Relaxed structures: Cmcm ScGe2(001) on Fm-3m Cu(100)

2 cells of ScGe2(001) on 9 of Cu(100), with [110] along [011]; the film is strained by +4.1% and −4.8% in the plane and +0.1% along its normal. The learned potential PET-MAD placed the film on the substrate, for up to three pairs of terminations. DFT then relaxed up to 6 Å on each side of the interface, with the rest of the substrate held and the rest of the film rigid, and the same atoms of each slab alone.

The interface (63 Cu, 28 Ge and 14 Sc atoms), relaxed in r2SCAN+rVV10:
105
Lattice="-7.5718 0 0 -2.5239 -7.5718 0 0 0 38.4" pbc="T T F"
Cu -7.572 -5.049 7.185
Cu -5.048 -5.049 7.185
Cu -2.524 -5.049 7.185
Cu -7.572 -2.525 7.185
Cu -5.048 -2.525 7.185
Cu -2.524 -2.525 7.185
Cu -5.048 -0.001 7.185
Cu -2.524 -0.001 7.185
Cu 0 -0.001 7.185
Cu -8.834 -6.311 8.903
Cu -6.311 -6.311 8.903
Cu -3.787 -6.311 8.903
Cu -6.311 -3.787 8.903
Cu -3.787 -3.787 8.903
Cu -1.263 -3.787 8.903
Cu -6.311 -1.263 8.903
Cu -3.787 -1.263 8.903
Cu -1.263 -1.263 8.903
Cu -7.571 -7.571 10.681
Cu -5.047 -7.571 10.681
Cu -2.523 -7.571 10.681
Cu -7.571 -5.047 10.681
Cu -5.047 -5.047 10.681
Cu -2.523 -5.047 10.681
Cu -7.571 -2.523 10.681
Cu -5.047 -2.523 10.681
Cu -2.523 -2.523 10.681
Cu -8.834 -6.31 12.435
Cu -6.31 -6.31 12.435
Cu -3.786 -6.31 12.435
Cu -6.31 -3.786 12.435
Cu -3.786 -3.786 12.435
Cu -1.262 -3.786 12.435
Cu -6.31 -1.262 12.435
Cu -3.786 -1.262 12.435
Cu -1.262 -1.262 12.435
Cu -2.551 -7.566 14.22
Cu -7.557 -5.043 14.219
Cu -5.028 -5.039 14.203
Cu -2.524 -5.034 14.223
Cu -7.577 -2.517 14.223
Cu -5.053 -2.535 14.225
Cu -2.528 -2.539 14.225
Cu -5.049 -0.004 14.212
Cu -2.518 -0.008 14.206
Cu -8.841 -6.306 15.94
Cu -6.238 -6.322 15.946
Cu -3.812 -6.266 16.037
Cu -8.805 -3.767 16.02
Cu -6.278 -3.801 15.996
Cu -6.355 -1.252 15.981
Cu -3.796 -1.282 15.984
Cu -1.313 -1.257 16.007
Cu -3.786 -3.815 16.06
Cu -7.612 -7.541 17.66
Cu -2.595 -7.522 17.746
Cu -7.417 -5.104 17.677
Cu -5.128 -2.477 17.716
Cu -2.358 -5.051 17.762
Cu -7.57 -2.526 17.798
Cu -2.565 -0.017 17.811
Cu -2.616 -2.596 17.865
Cu -4.894 -4.984 18.311
Ge -1.357 -1.376 19.509
Ge -6.418 -6.556 19.584
Ge -4.687 -3.041 19.919
Ge -2.932 -5.632 19.961
Sc -7.943 -4.08 20.016
Sc -6.326 -0.542 19.97
Ge -3.522 -7.53 21.672
Ge -7.825 -6.275 21.714
Ge -6.449 -2.574 21.748
Sc -3.595 -1.173 21.677
Sc -5.033 -5.119 21.752
Ge -2.45 -3.761 21.77
Ge -6.163 -6.774 23.637
Ge -2.815 -5.521 23.623
Sc -7.73 -4.232 23.638
Ge -4.862 -2.978 23.625
Sc -6.476 -0.468 23.6
Ge -1.564 -1.759 23.653
Ge -3.56 -7.533 25.518
Ge -7.809 -6.332 25.519
Sc -4.961 -5.039 25.518
Ge -2.298 -3.747 25.518
Ge -6.547 -2.546 25.519
Sc -3.699 -1.253 25.518
Ge -6.153 -6.776 27.393
Ge -2.843 -5.549 27.365
Sc -7.764 -4.264 27.381
Ge -4.891 -2.991 27.393
Ge -1.581 -1.764 27.365
Sc -6.502 -0.478 27.381
Ge -7.811 -6.36 29.305
Sc -4.988 -5.076 29.325
Ge -6.549 -2.574 29.305
Sc -3.726 -1.29 29.325
Ge -3.592 -7.521 29.498
Ge -2.33 -3.735 29.498
Ge -2.666 -5.685 31.105
Ge -1.404 -1.899 31.105
Sc -7.617 -4.355 31.216
Sc -6.355 -0.569 31.216
Ge -6.34 -6.827 31.318
Ge -5.078 -3.041 31.318

The strained slab of Cmcm ScGe2(001) alone (28 Ge and 14 Sc atoms), relaxed in r2SCAN+rVV10:
42
Lattice="-7.5718 0 0 -2.5239 -7.5718 0 0 0 25.6" pbc="T T F"
Ge -6.348 -6.822 7.053
Ge -2.8 -5.77 7.137
Sc -7.565 -4.337 7.103
Ge -5.085 -3.037 7.053
Ge -1.54 -1.986 7.136
Sc -6.303 -0.551 7.103
Ge -2.368 -3.852 8.764
Ge -1.109 -0.065 8.759
Ge -7.796 -6.35 9.024
Sc -4.981 -5.116 9.012
Ge -6.532 -2.565 9.024
Sc -3.72 -1.331 9.011
Ge -6.163 -6.788 10.917
Sc -7.745 -4.246 10.929
Ge -4.9 -3.002 10.917
Sc -6.483 -0.461 10.929
Ge -2.789 -5.506 10.983
Ge -1.528 -1.72 10.983
Ge -3.555 -7.535 12.802
Ge -7.803 -6.334 12.803
Sc -4.956 -5.041 12.803
Ge -2.293 -3.749 12.802
Ge -6.541 -2.548 12.803
Sc -3.694 -1.255 12.803
Ge -2.838 -5.551 14.65
Ge -1.576 -1.765 14.65
Ge -6.148 -6.778 14.678
Sc -7.758 -4.266 14.666
Ge -4.886 -2.992 14.678
Sc -6.496 -0.48 14.666
Ge -7.805 -6.362 16.589
Sc -4.982 -5.077 16.61
Ge -6.543 -2.576 16.589
Sc -3.72 -1.291 16.61
Ge -3.586 -7.523 16.783
Ge -2.324 -3.737 16.783
Ge -2.661 -5.686 18.389
Ge -1.399 -1.9 18.389
Sc -7.611 -4.357 18.5
Sc -6.349 -0.571 18.5
Ge -6.335 -6.828 18.603
Ge -5.073 -3.042 18.603
